Relaxed crystal structures

Sc2AlB2 (Cmmm), relaxed in r2SCAN:
{"group": "Cmmm", "cell": {"a": 3.178, "b": 11.742, "c": 3.612}, "sites": [["Sc", "4i", 0, 0.1399, 0], ["Al", "2c", 0.5, 0, 0.5], ["B", "4j", 0, 0.2851, 0.5]]}

Sc3TlB (Pm-3m), relaxed in LDA:
{"group": "Pm-3m", "cell": {"a": 4.578}, "sites": [["Sc", "3c", 0, 0.5, 0.5], ["Tl", "1a", 0, 0, 0], ["B", "1b", 0.5, 0.5, 0.5]]}
